Relaxed structures from a DFT study of a Si dangling bond (backed by three C) near the interface of nitrided SiO2 on the polar faces of 4H-SiC

They can include metastable forms and reference structures, such as a clean host or a free molecule. Learned potentials proposed many of the starting structures, and made any amorphous part.

A reaction's end (C83H3N13O62Si122, charge +1, net moment 1 μB), relaxed in r2SCAN:
283
Lattice="11.0972 0 0 -0.4268 11.089 0 -0.4669 -0.38 26.8402" pbc="T T T"
C 7.986 0.703 0.545
C 2.027 2.06 0.715
C 3.287 7.288 0.692
C 0.21 7.949 0.685
C 10.13 2.94 0.796
C 6.343 6.515 0.753
N 5.006 1.378 0.924
C 1.216 5.059 0.864
N 8.376 8.787 0.887
N 5.407 9.567 0.866
N 2.451 10.251 0.942
N 10.544 10.972 0.898
N 7.096 3.608 0.972
N 4.194 4.285 0.973
N 9.252 5.825 1.007
Si 7.104 10.009 1.248
Si 9.73 1.137 1.304
Si 6.682 1.903 1.347
Si 5.029 7.853 1.273
Si 1.995 8.552 1.327
Si 10.047 9.29 1.29
Si 1.577 0.326 1.356
Si 3.758 2.589 1.357
Si 0.764 3.333 1.422
Si 8.778 4.136 1.426
Si 5.843 4.777 1.431
Si 2.945 5.515 1.422
Si 8.05 7.077 1.398
Si 4.14 10.759 1.356
Si -0.157 6.25 1.462
C 1.579 0.379 3.249
C 9.685 1.135 3.213
C 6.711 1.857 3.242
C 4.995 7.773 3.195
C 1.994 8.498 3.228
C 10.127 9.24 3.209
C 7.13 10.029 3.184
C 4.143 10.734 3.248
C 3.713 2.592 3.258
C 0.747 3.334 3.292
C 8.832 4.088 3.298
C 5.857 4.828 3.301
C 2.883 5.564 3.293
C -0.118 6.288 3.317
C 7.981 7.058 3.277
Si 8.839 10.488 3.838
Si 6.277 0.141 3.871
Si 3.288 0.87 3.885
Si 0.301 1.605 3.88
Si 8.408 2.353 3.883
Si 5.427 3.089 3.892
Si 2.454 3.829 3.908
Si 10.549 4.561 3.916
Si 7.558 5.329 3.914
Si 4.584 6.063 3.897
Si 1.593 6.787 3.901
Si 9.691 7.539 3.898
Si 6.7 8.299 3.851
Si 3.711 9.007 3.855
Si 0.724 9.739 3.866
C 6.276 0.139 5.778
C 3.291 0.874 5.785
C 0.302 1.608 5.777
C 8.413 2.351 5.782
C 5.432 3.093 5.786
C 2.449 3.834 5.797
C 10.55 4.569 5.801
C 7.559 5.325 5.801
C 4.581 6.064 5.791
C 1.59 6.791 5.796
C 9.69 7.538 5.791
C 6.696 8.284 5.767
C 3.712 9.005 5.769
C 0.729 9.737 5.77
C 8.838 10.481 5.752
Si 1.583 0.371 6.391
Si 9.692 1.111 6.386
Si 6.707 1.86 6.406
Si 3.728 2.6 6.404
Si 0.737 3.335 6.402
Si 8.835 4.083 6.396
Si 5.852 4.822 6.408
Si 2.877 5.563 6.407
Si -0.125 6.304 6.399
Si 7.979 7.051 6.403
Si 4.994 7.786 6.403
Si 2.009 8.514 6.411
Si 10.121 9.26 6.397
Si 7.129 10.001 6.391
Si 4.142 10.73 6.402
C 1.587 0.367 8.279
C 9.693 1.107 8.274
C 6.707 1.864 8.304
C 3.734 2.604 8.291
C 0.738 3.338 8.291
C 8.829 4.087 8.277
C 5.847 4.819 8.305
C 2.879 5.563 8.294
C -0.128 6.311 8.285
C 7.981 7.047 8.312
C 4.991 7.781 8.304
C 2.008 8.514 8.318
C 10.124 9.264 8.3
C 7.127 10 8.295
C 4.141 10.729 8.308
Si -0.113 -0.102 8.928
Si 7.989 0.635 8.924
Si 4.998 1.367 8.934
Si 2.036 2.081 8.886
Si 10.097 2.839 8.864
Si 7.131 3.592 8.928
Si 4.144 4.326 8.942
Si 1.166 5.095 8.886
Si 9.275 5.8 8.906
Si 6.261 6.543 8.913
Si 3.286 7.281 8.947
Si 0.296 8.025 8.942
Si 8.418 8.786 8.91
Si 5.42 9.499 8.934
Si 2.432 10.238 8.948
C 10.088 2.841 10.722
C -0.106 -0.096 10.843
C 7.992 0.64 10.829
C 4.994 1.367 10.836
C 2.045 2.072 10.754
C 7.138 3.597 10.832
C 1.167 5.108 10.755
C 9.269 5.807 10.826
C 6.254 6.541 10.828
C 8.42 8.8 10.823
C 5.417 9.487 10.845
C 4.149 4.329 10.861
C 3.279 7.272 10.864
C 0.284 8.023 10.861
C 2.427 10.232 10.868
Si 0.734 3.337 11.161
Si 7.95 7.082 11.278
Si 9.713 1.145 11.439
Si 6.699 1.871 11.444
Si 8.86 4.056 11.439
Si 7.117 10.014 11.442
Si 1.595 0.398 11.504
Si 3.705 2.599 11.466
Si 5.864 4.811 11.482
Si 2.849 5.542 11.494
Si -0.103 6.286 11.483
Si 4.978 7.761 11.483
Si 1.991 8.501 11.491
Si 10.133 9.285 11.48
Si 4.141 10.729 11.464
H 8.77 6.41 12.659
C 0.735 3.334 12.888
C 9.734 1.169 13.341
C 6.691 1.875 13.316
C 8.069 6.996 13.306
C 7.131 10.005 13.338
C 3.692 2.608 13.379
C 8.901 4.047 13.378
C 5.902 4.822 13.407
C 2.832 5.502 13.435
C 4.986 7.711 13.42
C 1.982 8.485 13.38
C 10.127 9.318 13.398
C 4.147 10.708 13.359
C 1.6 0.419 13.501
C -0.119 6.26 13.461
Si 0.367 1.84 13.912
Si 8.412 2.344 13.939
Si 2.219 3.735 13.903
Si -0.365 4.381 13.93
Si 6.716 8.264 13.918
Si 3.695 8.986 13.943
Si 6.259 0.156 13.961
Si 3.342 0.886 14.019
Si 5.42 3.112 14.007
Si 7.633 5.26 14
Si 9.748 7.619 14.032
Si 8.822 10.56 13.961
Si 4.552 5.951 14.076
Si 1.585 6.733 14.1
Si 0.741 9.752 14.088
C 0.743 3.299 15.214
O 3.647 0.964 15.641
O 8.394 2.186 15.577
O 7.937 5.468 15.586
O 3.502 8.931 15.564
O 8.558 10.736 15.591
N 6.308 0.402 15.701
O 4.554 5.674 15.711
N 9.488 7.807 15.712
N 5.385 3.1 15.765
N 0.75 9.427 15.832
N 1.638 6.795 15.874
Si 7.928 0.751 16.217
Si 5.063 1.459 16.314
H 0.73 3.271 16.303
Si 2.149 8.433 16.317
Si 8.98 6.342 16.479
O 10.353 5.465 16.707
Si -0.607 8.802 16.737
Si 5.015 4.491 16.757
Si 0.617 6.26 17.198
O 6.126 5.176 17.727
O 0.038 7.692 17.737
O 7.917 0.863 17.791
O 3.915 3.924 17.841
O 8.208 6.798 17.786
O 2.609 8.408 17.839
O 4.91 1.514 17.926
O 9.78 9.72 17.85
O 1.16 5.654 18.617
Si 6.859 6.355 18.558
O 5.929 7.672 18.713
Si 3.997 2.586 18.773
O 0.26 0.684 18.872
O 2.515 1.987 18.975
Si 7.611 0.381 19.3
O 6.013 10.343 19.332
O 2.046 10.418 19.347
Si 10.007 10.489 19.255
Si 2.46 8.856 19.375
Si 1.717 0.745 19.589
O 8.986 -0.262 19.809
Si 5.521 8.842 19.766
O 7.43 5.808 19.956
Si 0.68 6.37 20.042
O 3.932 8.794 20.024
O 7.409 1.736 20.149
O 10.139 6.21 20.116
O 1.421 7.834 20.098
O 4.631 2.809 20.229
O -0.377 9.814 20.58
Si 8.805 5.517 20.767
O 8.926 3.89 20.873
O 1.444 0.852 21.195
O 6.226 8.451 21.157
Si 7.917 2.709 21.356
O 1.193 5.645 21.398
Si 5.127 2.615 21.754
O 6.546 3.385 21.917
Si 0.217 10.671 21.852
O 5.436 1.07 22.158
O 8.58 6.141 22.229
O 7.597 10.424 22.172
O 8.652 1.835 22.508
Si 6.606 9.206 22.52
O 10.53 0.052 22.786
O 3.978 3.119 22.755
O 1.262 9.889 22.813
Si 8.972 0.327 23.012
Si 1.296 5.781 23.003
O 5.308 9.808 23.263
O 2.352 6.922 23.442
Si 5.276 0.237 23.539
Si 7.73 6.608 23.501
O 7.338 8.161 23.465
O 1.83 4.373 23.56
O 6.399 5.701 23.664
O -0.098 6.132 23.731
O 3.715 0.224 23.873
Si 3.184 3.66 24.044
Si 2.038 10.351 24.168
O 8.622 0.01 24.579
O 4.594 7.313 24.7
O 6.136 0.872 24.78
O 4.202 4.675 24.785
Si 5.3 5.856 24.828
O 8.635 6.529 24.818
Si 2.996 7.52 24.79
O 2.58 9.055 24.943
O 1.505 0.124 25.133
O 2.65 2.529 25.072
Si 10.128 6.05 25.093
O -0.055 2.154 25.205
O 8.267 2.37 25.348
Si 7.598 0.869 25.512
O 9.989 4.468 25.46
Si 1.422 1.649 25.677
Si 9.735 2.91 25.815
O 2.526 6.694 26.117
O -0.284 7.145 26.117
O 6.137 5.857 26.206
H 0.794 4.684 26.614

A reaction's end (C83H3N13O62Si122, charge +1, net moment 1 μB), relaxed in r2SCAN:
283
Lattice="11.0972 0 0 -0.4268 11.089 0 -0.4669 -0.38 26.8402" pbc="T T T"
C 7.986 0.702 0.543
C 2.026 2.059 0.713
C 3.284 7.285 0.688
C 0.209 7.946 0.681
C 10.129 2.94 0.794
C 6.34 6.513 0.751
N 5.005 1.377 0.924
C 1.215 5.057 0.863
N 8.376 8.786 0.887
N 5.406 9.567 0.866
N 2.451 10.251 0.943
N 10.544 10.971 0.898
N 7.094 3.607 0.972
N 4.193 4.283 0.974
N 9.25 5.824 1.008
Si 7.105 10.01 1.246
Si 9.728 1.136 1.301
Si 6.682 1.901 1.345
Si 5.028 7.855 1.273
Si 1.994 8.554 1.327
Si 10.047 9.29 1.289
Si 1.577 0.326 1.354
Si 3.756 2.587 1.356
Si 0.764 3.33 1.42
Si 8.777 4.134 1.425
Si 5.842 4.775 1.431
Si 2.944 5.512 1.422
Si 8.05 7.076 1.399
Si 4.14 10.759 1.355
Si -0.158 6.247 1.46
C 1.579 0.377 3.249
C 9.685 1.133 3.211
C 6.711 1.855 3.241
C 4.994 7.771 3.194
C 1.994 8.495 3.227
C 10.127 9.237 3.208
C 7.129 10.028 3.183
C 4.143 10.733 3.248
C 3.713 2.59 3.258
C 0.746 3.333 3.291
C 8.831 4.087 3.297
C 5.856 4.827 3.301
C 2.882 5.562 3.293
C -0.119 6.286 3.315
C 7.98 7.056 3.278
Si 8.837 10.488 3.841
Si 6.277 0.14 3.874
Si 3.287 0.87 3.888
Si 0.299 1.605 3.88
Si 8.407 2.353 3.885
Si 5.426 3.089 3.895
Si 2.453 3.828 3.909
Si 10.547 4.56 3.917
Si 7.557 5.328 3.917
Si 4.583 6.062 3.901
Si 1.591 6.785 3.904
Si 9.69 7.538 3.901
Si 6.699 8.298 3.855
Si 3.711 9.007 3.86
Si 0.721 9.74 3.87
C 6.277 0.136 5.779
C 3.292 0.871 5.786
C 0.302 1.605 5.776
C 8.414 2.349 5.782
C 5.434 3.091 5.787
C 2.449 3.832 5.795
C 10.55 4.567 5.8
C 7.559 5.322 5.801
C 4.582 6.061 5.792
C 1.589 6.789 5.797
C 9.69 7.535 5.791
C 6.696 8.281 5.768
C 3.712 9.002 5.771
C 0.729 9.734 5.771
C 8.838 10.478 5.751
Si 1.584 0.368 6.396
Si 9.693 1.107 6.39
Si 6.71 1.857 6.413
Si 3.73 2.597 6.409
Si 0.739 3.332 6.405
Si 8.836 4.081 6.404
Si 5.855 4.821 6.418
Si 2.879 5.56 6.412
Si -0.125 6.3 6.408
Si 7.981 7.046 6.415
Si 4.997 7.781 6.415
Si 2.011 8.51 6.42
Si 10.12 9.255 6.408
Si 7.131 9.995 6.402
Si 4.144 10.726 6.409
C 1.585 0.365 8.279
C 9.69 1.104 8.272
C 6.707 1.863 8.305
C 3.734 2.603 8.29
C 0.737 3.337 8.288
C 8.828 4.089 8.279
C 5.849 4.822 8.309
C 2.879 5.562 8.294
C -0.133 6.309 8.287
C 7.982 7.045 8.31
C 4.993 7.778 8.309
C 2.007 8.511 8.32
C 10.12 9.26 8.304
C 7.128 9.995 8.3
C 4.14 10.727 8.309
Si -0.114 -0.107 8.937
Si 7.989 0.627 8.936
Si 5 1.364 8.942
Si 2.038 2.077 8.891
Si 10.096 2.836 8.869
Si 7.134 3.591 8.938
Si 1.168 5.094 8.893
Si 9.271 5.803 8.935
Si 6.275 6.545 8.947
Si 8.415 8.77 8.942
Si 5.423 9.493 8.949
Si 4.148 4.326 8.95
Si 3.291 7.278 8.959
Si 0.295 8.02 8.954
Si 2.433 10.234 8.957
C 10.086 2.838 10.719
C -0.108 -0.095 10.842
C 7.988 0.635 10.833
C 4.993 1.368 10.836
C 2.046 2.069 10.753
C 7.139 3.599 10.832
C 1.165 5.109 10.754
C 9.272 5.803 10.837
C 6.275 6.547 10.842
C 8.415 8.781 10.836
C 5.414 9.486 10.849
C 4.148 4.33 10.859
C 3.28 7.272 10.866
C 0.28 8.019 10.862
C 2.424 10.231 10.868
Si 0.729 3.34 11.161
Si 9.707 1.148 11.447
Si 8.864 4.069 11.449
Si 7.989 7.052 11.447
Si 1.588 0.398 11.515
Si 6.698 1.877 11.452
Si 3.703 2.604 11.474
Si 5.864 4.826 11.489
Si 2.843 5.544 11.501
Si -0.123 6.28 11.5
Si 4.984 7.755 11.504
Si 1.982 8.499 11.498
Si 10.117 9.284 11.487
Si 7.118 10.003 11.466
Si 4.138 10.73 11.473
C 0.737 3.328 12.885
C 9.727 1.172 13.342
C 6.685 1.886 13.317
C 7.999 7.061 13.309
C 7.111 10.011 13.349
C 3.69 2.613 13.379
C 8.903 4.051 13.365
C 5.906 4.834 13.4
C 2.826 5.505 13.435
C 4.97 7.725 13.422
C 1.969 8.487 13.378
C 10.114 9.315 13.393
C 4.138 10.714 13.36
C 1.593 0.418 13.5
C -0.126 6.253 13.45
Si 0.357 1.841 13.914
Si 8.406 2.361 13.941
Si 2.212 3.739 13.906
Si -0.373 4.386 13.919
Si 7.663 5.335 13.939
Si 3.683 8.986 13.943
Si 6.255 0.163 13.963
Si 3.334 0.891 14.022
Si 5.423 3.132 14.006
Si 9.676 7.588 13.973
Si 6.699 8.267 13.986
Si 8.804 10.556 13.96
Si 4.552 5.966 14.07
Si 1.567 6.736 14.099
Si 0.719 9.745 14.087
C 0.735 3.302 15.209
O 7.954 5.458 15.55
H 6.709 8.261 15.466
O 3.64 0.973 15.643
O 8.391 2.194 15.577
O 3.488 8.948 15.564
O 8.555 10.742 15.592
N 6.303 0.414 15.702
O 4.551 5.683 15.706
N 9.503 7.784 15.68
N 5.378 3.108 15.762
N 0.739 9.432 15.829
N 1.636 6.8 15.871
Si 7.925 0.757 16.213
Si 5.059 1.469 16.312
H 0.719 3.277 16.297
Si 2.138 8.441 16.313
Si 8.988 6.327 16.448
Si 5.014 4.501 16.75
O 10.362 5.451 16.701
Si -0.622 8.784 16.715
Si 0.614 6.259 17.191
O 6.13 5.179 17.719
O 0.033 7.689 17.731
O 7.916 0.872 17.789
O 3.916 3.935 17.84
O 8.226 6.78 17.767
O 2.601 8.415 17.835
O 9.761 9.701 17.836
O 4.91 1.524 17.924
Si 6.876 6.355 18.539
O 1.163 5.657 18.613
O 5.954 7.679 18.698
O 0.277 0.66 18.84
Si 3.996 2.595 18.768
O 2.515 1.991 18.972
Si 10.01 10.476 19.232
Si 7.619 0.385 19.295
O 6.023 10.344 19.333
Si 2.469 8.855 19.372
O 2.069 10.421 19.365
Si 1.722 0.742 19.578
O 8.999 -0.248 19.803
Si 5.535 8.84 19.753
O 7.437 5.811 19.945
Si 0.686 6.374 20.034
O 3.946 8.78 20.011
O 10.145 6.214 20.12
O 1.431 7.836 20.1
O 7.41 1.736 20.152
O 4.627 2.817 20.228
O -0.376 9.807 20.565
Si 8.808 5.521 20.76
O 8.929 3.894 20.874
O 1.426 0.858 21.18
O 6.232 8.446 21.15
Si 7.921 2.711 21.354
O 1.199 5.645 21.393
Si 5.129 2.619 21.749
Si 0.212 10.668 21.834
O 6.549 3.385 21.919
O 5.43 1.072 22.155
O 8.577 6.143 22.224
O 7.591 10.43 22.167
O 8.656 1.838 22.509
Si 6.604 9.206 22.51
O 10.528 0.041 22.779
O 3.984 3.123 22.758
O 1.263 9.896 22.801
Si 8.973 0.327 23.004
Si 1.299 5.779 22.995
O 5.304 9.806 23.255
O 2.357 6.917 23.441
Si 5.275 0.236 23.532
Si 7.73 6.614 23.494
O 7.336 8.167 23.464
O 1.829 4.372 23.561
O 6.397 5.708 23.666
O -0.093 6.133 23.73
O 3.716 0.222 23.878
Si 3.186 3.662 24.043
Si 2.034 10.352 24.159
O 8.627 0.013 24.575
O 4.591 7.318 24.715
O 6.136 0.868 24.776
O 4.199 4.68 24.79
Si 5.298 5.86 24.828
O 8.636 6.533 24.814
Si 2.993 7.522 24.787
O 2.566 9.054 24.94
O 1.502 0.126 25.129
O 2.652 2.532 25.074
Si 10.128 6.051 25.085
O -0.055 2.157 25.205
O 8.265 2.372 25.349
Si 7.599 0.868 25.503
O 9.987 4.471 25.462
Si 1.423 1.65 25.672
Si 9.733 2.912 25.811
O 2.521 6.697 26.119
O -0.285 7.146 26.116
O 6.138 5.856 26.208
H 0.793 4.682 26.613

A reaction's end (C83H3N13O62Si122, charge +1, net moment 1 μB), relaxed in r2SCAN:
283
Lattice="11.0972 0 0 -0.4268 11.089 0 -0.4669 -0.38 26.8402" pbc="T T T"
C 7.987 0.701 0.547
C 2.028 2.058 0.714
C 3.288 7.288 0.694
C 0.211 7.947 0.685
C 10.131 2.939 0.797
C 6.343 6.515 0.755
N 5.007 1.377 0.926
C 1.218 5.057 0.865
N 8.377 8.786 0.889
N 5.408 9.566 0.868
N 2.452 10.25 0.943
N 10.546 10.971 0.899
N 7.097 3.607 0.973
N 4.195 4.284 0.975
N 9.253 5.824 1.009
Si 9.731 1.135 1.306
Si 6.683 1.902 1.349
Si 5.03 7.852 1.277
Si 1.997 8.55 1.329
Si 10.049 9.288 1.292
Si 7.106 10.008 1.252
Si 1.579 0.324 1.358
Si 3.759 2.588 1.359
Si 0.766 3.331 1.422
Si 8.779 4.135 1.428
Si 5.844 4.777 1.433
Si 2.947 5.514 1.424
Si 8.052 7.076 1.401
Si 4.141 10.758 1.359
Si -0.155 6.249 1.464
C 9.687 1.133 3.214
C 6.712 1.857 3.244
C 4.997 7.773 3.199
C 1.996 8.497 3.23
C 10.129 9.239 3.211
C 7.132 10.028 3.187
C 1.581 0.378 3.252
C 3.715 2.591 3.26
C 0.749 3.334 3.293
C 8.834 4.088 3.299
C 5.859 4.828 3.303
C 2.886 5.564 3.296
C -0.116 6.287 3.318
C 7.983 7.057 3.28
C 4.145 10.733 3.251
Si 8.841 10.487 3.841
Si 6.28 0.14 3.874
Si 3.291 0.869 3.888
Si 0.303 1.605 3.881
Si 8.41 2.353 3.885
Si 5.429 3.09 3.895
Si 2.457 3.829 3.91
Si 10.551 4.561 3.918
Si 7.56 5.328 3.917
Si 4.587 6.063 3.901
Si 1.595 6.787 3.904
Si 9.693 7.538 3.901
Si 6.702 8.298 3.855
Si 3.714 9.006 3.859
Si 0.726 9.738 3.87
C 6.28 0.138 5.782
C 3.295 0.874 5.788
C 0.305 1.608 5.778
C 8.416 2.351 5.783
C 5.436 3.095 5.79
C 2.452 3.836 5.8
C 10.553 4.569 5.802
C 7.561 5.325 5.803
C 4.584 6.064 5.795
C 1.593 6.791 5.8
C 9.692 7.537 5.793
C 6.699 8.283 5.771
C 3.716 9.004 5.775
C 0.733 9.736 5.774
C 8.841 10.48 5.754
Si 1.586 0.371 6.392
Si 9.695 1.111 6.385
Si 6.711 1.861 6.408
Si 3.731 2.601 6.405
Si 0.74 3.336 6.402
Si 8.837 4.083 6.398
Si 5.856 4.825 6.415
Si 2.881 5.565 6.411
Si -0.123 6.304 6.402
Si 7.983 7.05 6.409
Si 4.999 7.785 6.41
Si 2.013 8.513 6.416
Si 10.122 9.259 6.402
Si 7.133 10 6.397
Si 4.146 10.73 6.405
C 1.589 0.367 8.279
C 9.696 1.107 8.271
C 6.71 1.866 8.305
C 3.737 2.605 8.291
C 0.741 3.339 8.29
C 8.832 4.089 8.277
C 5.852 4.824 8.314
C 2.884 5.567 8.302
C -0.127 6.31 8.285
C 7.986 7.046 8.314
C 4.999 7.781 8.316
C 2.013 8.511 8.328
C 10.125 9.262 8.303
C 7.132 9.998 8.302
C 4.145 10.729 8.313
Si -0.111 -0.103 8.926
Si 7.993 0.636 8.922
Si 5.001 1.37 8.933
Si 2.038 2.082 8.884
Si 10.099 2.841 8.861
Si 7.136 3.595 8.93
Si 4.148 4.327 8.944
Si 1.168 5.097 8.886
Si 9.276 5.803 8.92
Si 6.277 6.548 8.936
Si 0.296 8.022 8.943
Si 8.42 8.775 8.926
Si 5.426 9.5 8.936
Si 2.433 10.239 8.949
Si 3.298 7.283 8.957
C 10.091 2.841 10.716
C -0.105 -0.093 10.839
C 7.995 0.644 10.826
C 4.996 1.37 10.836
C 2.047 2.072 10.752
C 7.141 3.601 10.833
C 1.171 5.111 10.754
C 9.282 5.797 10.828
C 8.422 8.782 10.829
C 4.15 4.33 10.861
C 6.283 6.548 10.856
C 3.298 7.278 10.899
C 0.284 8.018 10.859
C 5.423 9.494 10.859
C 2.426 10.233 10.868
Si 0.735 3.338 11.154
Si 9.716 1.151 11.431
Si 6.702 1.876 11.44
Si 8.869 4.064 11.437
Si 8.011 7.045 11.407
Si 7.136 10.014 11.427
Si 1.591 0.4 11.501
Si 3.705 2.601 11.464
Si 5.864 4.816 11.48
Si 2.846 5.536 11.492
Si -0.114 6.277 11.485
Si 5.017 7.769 11.469
Si 1.98 8.505 11.487
Si 10.126 9.286 11.47
Si 4.137 10.737 11.46
C 0.728 3.33 12.881
C 9.73 1.182 13.336
C 6.685 1.881 13.314
C 8.036 7.034 13.278
C 7.128 10.045 13.326
C 3.687 2.614 13.38
C 8.898 4.051 13.365
C 5.899 4.826 13.401
C 2.805 5.491 13.432
C -0.123 6.25 13.448
C 1.938 8.49 13.373
C 10.108 9.316 13.386
C 4.133 10.719 13.356
C 1.589 0.421 13.5
C 4.906 7.706 13.511
Si 0.357 1.843 13.907
Si 8.406 2.359 13.936
Si 2.201 3.726 13.901
Si -0.376 4.381 13.914
Si 7.658 5.317 13.935
Si 6.898 8.32 13.919
Si 3.6 9.036 13.939
Si 6.248 0.17 13.961
Si 3.326 0.898 14.019
Si 5.423 3.114 14.005
Si 9.708 7.581 13.967
Si 8.83 10.58 13.953
Si 4.507 5.877 14.076
Si 1.561 6.733 14.1
Si 0.7 9.757 14.083
H 5.379 7.903 14.572
C 0.73 3.298 15.207
O 7.93 5.471 15.545
O 3.638 0.965 15.641
O 8.387 2.189 15.575
O 3.452 8.972 15.562
O 8.554 10.741 15.583
N 6.301 0.4 15.7
O 4.532 5.655 15.713
N 9.47 7.792 15.669
N 5.381 3.094 15.765
N 0.71 9.436 15.826
N 1.628 6.806 15.871
Si 7.923 0.754 16.213
Si 5.055 1.456 16.315
H 0.716 3.27 16.296
Si 2.105 8.452 16.32
Si 8.973 6.328 16.443
O 10.35 5.457 16.684
Si 10.447 8.79 16.712
Si 5.014 4.477 16.761
Si 0.602 6.26 17.189
O 6.127 5.175 17.716
O 0.015 7.692 17.718
O 7.91 0.86 17.787
O 3.917 3.917 17.849
O 8.218 6.777 17.765
O 2.581 8.437 17.836
O 9.729 9.693 17.84
O 4.904 1.506 17.927
Si 6.873 6.347 18.546
O 1.15 5.659 18.607
O 5.953 7.673 18.697
O 0.288 0.635 18.82
Si 3.995 2.577 18.78
O 2.512 1.984 18.983
Si 10.005 10.47 19.233
Si 7.616 0.385 19.301
O 6.028 10.334 19.337
Si 2.466 8.854 19.384
O 2.082 10.423 19.401
Si 1.716 0.736 19.588
O 9.004 -0.23 19.809
Si 5.536 8.831 19.759
O 7.435 5.8 19.945
Si 0.678 6.368 20.039
O 3.946 8.762 20.006
O 7.404 1.741 20.145
O 10.138 6.21 20.116
O 1.423 7.83 20.096
O 4.634 2.803 20.233
O -0.38 9.798 20.562
Si 8.806 5.515 20.766
O 8.93 3.888 20.876
O 1.392 0.863 21.182
O 6.229 8.433 21.154
Si 7.92 2.706 21.356
O 1.193 5.641 21.394
Si 5.133 2.612 21.759
Si 0.2 10.66 21.839
O 6.551 3.382 21.922
O 5.442 1.067 22.159
O 8.574 6.143 22.225
O 7.579 10.422 22.161
O 8.657 1.825 22.501
Si 6.598 9.198 22.516
O 10.514 0.014 22.785
O 3.984 3.114 22.76
O 1.264 9.895 22.794
Si 8.962 0.314 23.007
Si 1.295 5.775 23.001
O 5.297 9.799 23.255
O 2.35 6.916 23.441
Si 5.274 0.231 23.537
Si 7.729 6.609 23.501
O 7.336 8.162 23.466
O 1.832 4.367 23.553
O 6.397 5.701 23.666
O -0.098 6.124 23.731
O 3.711 0.225 23.864
Si 3.185 3.657 24.045
Si 2.033 10.351 24.156
O 8.612 -0.001 24.573
O 4.591 7.314 24.698
O 6.132 0.861 24.782
O 4.2 4.676 24.786
Si 5.298 5.857 24.83
O 8.636 6.529 24.816
Si 2.993 7.52 24.788
O 2.573 9.055 24.93
O 1.501 0.124 25.123
O 2.65 2.528 25.073
Si 10.128 6.047 25.093
O -0.055 2.152 25.206
O 8.268 2.361 25.347
Si 7.595 0.861 25.512
O 9.984 4.465 25.461
Si 1.422 1.646 25.677
Si 9.734 2.906 25.815
O 2.527 6.698 26.119
O -0.284 7.141 26.118
O 6.136 5.859 26.207
H 0.795 4.684 26.615
